Relaxed crystal structures

AlVO4 (F-43m), relaxed in r2SCAN:
{"group": "F-43m", "cell": {"a": 7.949}, "sites": [["V", "4a", 0, 0, 0], ["Al", "4c", 0.25, 0.25, 0.25], ["O", "16e", 0.1233, 0.1233, 0.1233]]}
